Relaxed structures: F-43m ThNiSn(100) on Pm-3m BaSnO3(100)

4 cells of ThNiSn(100) on 5 of BaSnO3(100), with [01-1] along [012]; the film is strained by −0.4% and −0.4% in the plane and +0.3% along its normal. The learned potential PET-MAD placed the film on the substrate, for up to three pairs of terminations. DFT then relaxed up to 6 Å on each side of the interface, with the rest of the substrate held and the rest of the film rigid, and the same atoms of each slab alone.

The interface (25 Ba, 28 Ni, 75 O, 53 Sn and 28 Th atoms), relaxed in r2SCAN+rVV10:
209
Lattice="4.1233 8.2465 0 -8.2465 4.1233 0 0 0 56" pbc="T T F"
O -2.065 2.06 6.871
O -6.188 6.183 6.871
O -2.065 6.183 6.871
O 2.059 6.183 6.871
O -2.065 10.307 6.871
Ba -8.245 4.122 6.995
Ba -4.122 4.122 6.995
Ba 0.001 4.122 6.995
Ba -4.122 8.245 6.995
Ba 0.001 8.245 6.995
Sn -2.063 2.059 8.91
O 0 2.06 8.931
O -6.184 4.122 8.932
O -2.061 4.122 8.932
Sn -6.186 6.183 8.91
O -4.123 6.183 8.931
Sn -2.063 6.183 8.91
O 0 6.183 8.931
Sn 2.061 6.183 8.91
O -6.184 8.245 8.932
O -2.061 8.245 8.932
O 2.062 8.245 8.932
O -4.123 10.307 8.931
Sn -2.063 10.306 8.91
O 0 10.307 8.931
O -2.063 2.062 10.981
Ba -4.126 4.12 11.01
Ba -0.003 4.12 11.01
O -6.186 6.185 10.981
O -2.063 6.185 10.981
O 2.061 6.185 10.981
Ba -4.126 8.244 11.01
Ba -0.002 8.244 11.01
Ba 4.121 8.244 11.01
O -2.063 10.309 10.981
O -4.123 2.062 13.044
Sn -2.062 2.062 13.044
O 0 2.062 13.044
O -6.185 4.123 13.044
O -2.062 4.123 13.044
O 2.062 4.123 13.044
Sn -6.185 6.185 13.044
O -4.123 6.185 13.044
Sn -2.062 6.185 13.044
O 0 6.185 13.044
Sn 2.062 6.185 13.044
O -2.062 8.247 13.044
O 2.062 8.246 13.044
O -4.123 10.308 13.044
Sn -2.062 10.308 13.044
Ba 0 0 15.106
O -2.062 2.062 15.106
Ba -4.123 4.123 15.106
Ba 0 4.123 15.106
O -6.185 6.185 15.106
O -2.062 6.185 15.106
O 2.062 6.185 15.106
Ba -4.123 8.246 15.106
Ba 0 8.246 15.106
O -2.062 10.308 15.106
O -4.123 2.062 17.167
Sn -2.062 2.062 17.167
O 0 2.062 17.167
O -6.185 4.123 17.167
O -2.062 4.123 17.167
O 2.062 4.123 17.167
Sn -6.185 6.185 17.167
O -4.123 6.185 17.167
Sn -2.062 6.185 17.167
O 0 6.185 17.167
Sn 2.062 6.185 17.167
O -2.062 8.247 17.167
O 2.062 8.246 17.167
O -4.123 10.308 17.167
Sn -2.062 10.308 17.167
Ba 0 0 19.229
O -2.062 2.062 19.229
Ba -4.123 4.123 19.229
Ba 0 4.123 19.229
O -6.185 6.185 19.229
O -2.062 6.185 19.229
O 2.062 6.185 19.229
Ba -4.123 8.246 19.229
Ba 0 8.246 19.229
O -2.062 10.308 19.229
O -2.052 8.243 21.249
O 2.078 8.247 21.222
O -4.127 2.076 21.255
Sn -2.067 2.063 21.287
O 0.01 2.111 21.317
O -6.227 4.112 21.264
Sn -6.175 6.171 21.307
O -4.116 6.158 21.299
Sn -2.058 6.191 21.32
O -0.002 6.17 21.281
Sn 2.06 6.203 21.3
O -4.138 10.286 21.335
Sn -2.074 10.291 21.269
O -2.073 4.129 21.386
O -6.151 8.247 21.357
Ba 0.008 0.053 23.285
O -2.135 1.811 23.328
Ba -4.193 4.088 23.299
Ba 0.119 4.15 23.333
Ba -0.018 8.255 23.316
O -1.968 10.28 23.313
O -6.077 6.029 23.43
O 1.884 6.357 23.409
O -2.054 6.45 23.445
Ba -4.159 8.18 23.366
O -2.059 4.167 24.734
O -4.102 10.384 24.9
O -0.021 2.061 25.159
O -6.133 8.206 25.249
Sn -2.031 2.251 25.307
Sn -2.165 10.169 25.34
O -0.122 10.165 25.286
Sn -2.036 6.012 25.497
Sn 2.224 6.319 25.451
Sn -6.298 6.152 25.581
O 0.082 6.164 25.802
O -2.469 8.205 25.822
O -6.219 3.938 25.931
O -4.2 6.154 25.867
O 2.224 8.318 25.994
Ni -3.754 2.286 27.136
Ni -5.877 8.647 27.115
Th -3.617 7.4 27.799
Th -1.56 0.984 28.108
Th 0.214 5.651 28.093
Th -5.92 3.59 28.18
Sn -2.701 4.177 28.454
Sn -6.789 6.675 28.528
Sn -0.67 8.731 28.589
Sn -4.76 10.362 28.605
Ni -0.655 3.405 29.949
Ni -4.726 5.443 29.913
Ni 1.419 7.494 29.978
Ni -2.68 9.591 30.046
Sn -1.667 1.342 31.526
Sn 0.403 5.437 31.537
Sn -3.726 7.523 31.479
Sn -5.769 3.383 31.559
Th -2.684 4.447 31.65
Th -6.806 6.464 31.667
Th -0.641 8.524 31.709
Th -4.754 10.622 31.711
Ni -3.719 2.358 33.26
Ni -7.843 4.42 33.26
Ni -1.658 6.481 33.26
Ni -5.781 8.543 33.26
Th -1.658 1.327 34.901
Th -5.781 3.389 34.901
Sn -2.688 4.42 34.901
Th 0.404 5.451 34.901
Sn -6.812 6.481 34.901
Th -3.719 7.512 34.901
Sn -0.627 8.543 34.901
Sn -4.75 10.605 34.901
Ni -0.627 3.389 36.542
Ni -4.75 5.451 36.542
Ni 1.435 7.512 36.542
Ni -2.688 9.574 36.542
Sn -1.658 1.327 38.183
Sn -5.781 3.389 38.183
Th -2.688 4.42 38.183
Sn 0.404 5.451 38.183
Th -6.812 6.481 38.183
Sn -3.719 7.512 38.183
Th -0.627 8.543 38.183
Th -4.75 10.605 38.183
Ni -3.719 2.358 39.824
Ni -7.843 4.42 39.824
Ni -1.658 6.481 39.824
Ni -5.781 8.543 39.824
Th -1.658 1.327 41.465
Th -5.781 3.389 41.465
Sn -2.688 4.42 41.465
Th 0.404 5.451 41.465
Sn -6.812 6.481 41.465
Th -3.719 7.512 41.465
Sn -0.627 8.543 41.465
Sn -4.75 10.605 41.465
Ni -0.627 3.389 43.106
Ni -4.75 5.451 43.106
Ni 1.435 7.512 43.106
Ni -2.688 9.574 43.106
Sn -1.658 1.327 44.718
Sn -5.777 3.395 44.718
Th -2.689 4.422 44.738
Sn 0.408 5.457 44.718
Th -6.811 6.483 44.737
Sn -3.719 7.511 44.718
Th -0.626 8.544 44.737
Th -4.751 10.607 44.738
Ni -3.722 2.362 46.365
Ni -7.84 4.423 46.365
Ni -1.655 6.485 46.365
Ni -5.784 8.547 46.365
Th -1.674 1.302 47.963
Th -5.763 3.433 47.962
Sn -2.695 4.433 48.036
Th 0.421 5.495 47.962
Sn -6.804 6.488 48.04
Th -3.735 7.486 47.963
Sn -0.62 8.55 48.04
Sn -4.756 10.617 48.036
Ni -0.633 3.39 49.123
Ni -2.695 9.575 49.123

The strained slab of F-43m ThNiSn(100) alone (28 Ni, 28 Sn and 28 Th atoms), relaxed in r2SCAN+rVV10:
84
Lattice="4.1233 8.2465 0 -8.2465 4.1233 0 0 0 35.84" pbc="T T F"
Ni -3.733 2.337 7.138
Ni -5.795 8.522 7.138
Th -1.634 1.287 8.121
Th -5.835 3.388 8.121
Sn -2.688 4.431 8.094
Th 0.35 5.449 8.121
Sn -6.843 6.429 8.094
Th -3.696 7.472 8.121
Sn -0.658 8.491 8.094
Sn -4.75 10.615 8.094
Ni -0.642 3.368 9.759
Ni -4.765 5.429 9.759
Ni 1.42 7.491 9.759
Ni -2.703 9.553 9.759
Sn -1.668 1.304 11.361
Sn -5.801 3.371 11.361
Th -2.707 4.393 11.369
Sn 0.384 5.432 11.361
Th -6.824 6.467 11.369
Sn -3.729 7.489 11.361
Th -0.639 8.528 11.369
Th -4.768 10.578 11.369
Ni -3.735 2.337 12.995
Ni -7.858 4.399 12.995
Ni -1.673 6.461 12.995
Ni -5.796 8.522 12.995
Th -1.673 1.306 14.636
Th -5.796 3.368 14.636
Sn -2.704 4.399 14.636
Th 0.389 5.43 14.636
Sn -6.827 6.461 14.636
Th -3.735 7.491 14.636
Sn -0.642 8.522 14.636
Sn -4.766 10.584 14.636
Ni -0.642 3.368 16.277
Ni -4.766 5.43 16.277
Ni 1.419 7.491 16.277
Ni -2.704 9.553 16.277
Sn -1.673 1.306 17.918
Sn -5.796 3.368 17.918
Th -2.704 4.399 17.918
Sn 0.389 5.43 17.918
Th -6.827 6.461 17.918
Sn -3.735 7.491 17.918
Th -0.642 8.522 17.918
Th -4.766 10.584 17.918
Ni -3.735 2.337 19.559
Ni -7.858 4.399 19.559
Ni -1.673 6.461 19.559
Ni -5.796 8.522 19.559
Th -1.673 1.306 21.2
Th -5.796 3.368 21.2
Sn -2.704 4.399 21.2
Th 0.389 5.43 21.2
Sn -6.827 6.461 21.2
Th -3.735 7.491 21.2
Sn -0.642 8.522 21.2
Sn -4.766 10.584 21.2
Ni -0.642 3.368 22.841
Ni -4.766 5.43 22.841
Ni 1.419 7.491 22.841
Ni -2.704 9.553 22.841
Sn -1.673 1.306 24.453
Sn -5.793 3.374 24.453
Th -2.705 4.401 24.474
Sn 0.392 5.436 24.453
Th -6.826 6.462 24.472
Sn -3.735 7.491 24.453
Th -0.641 8.523 24.472
Th -4.767 10.586 24.474
Ni -3.737 2.341 26.101
Ni -7.856 4.402 26.1
Ni -1.671 6.464 26.1
Ni -5.799 8.526 26.101
Th -1.689 1.281 27.699
Th -5.779 3.413 27.697
Th 0.406 5.474 27.697
Th -3.751 7.466 27.699
Sn -2.71 4.412 27.771
Sn -6.82 6.467 27.775
Sn -0.635 8.529 27.775
Sn -4.772 10.597 27.771
Ni -0.649 3.37 28.858
Ni -2.71 9.554 28.858
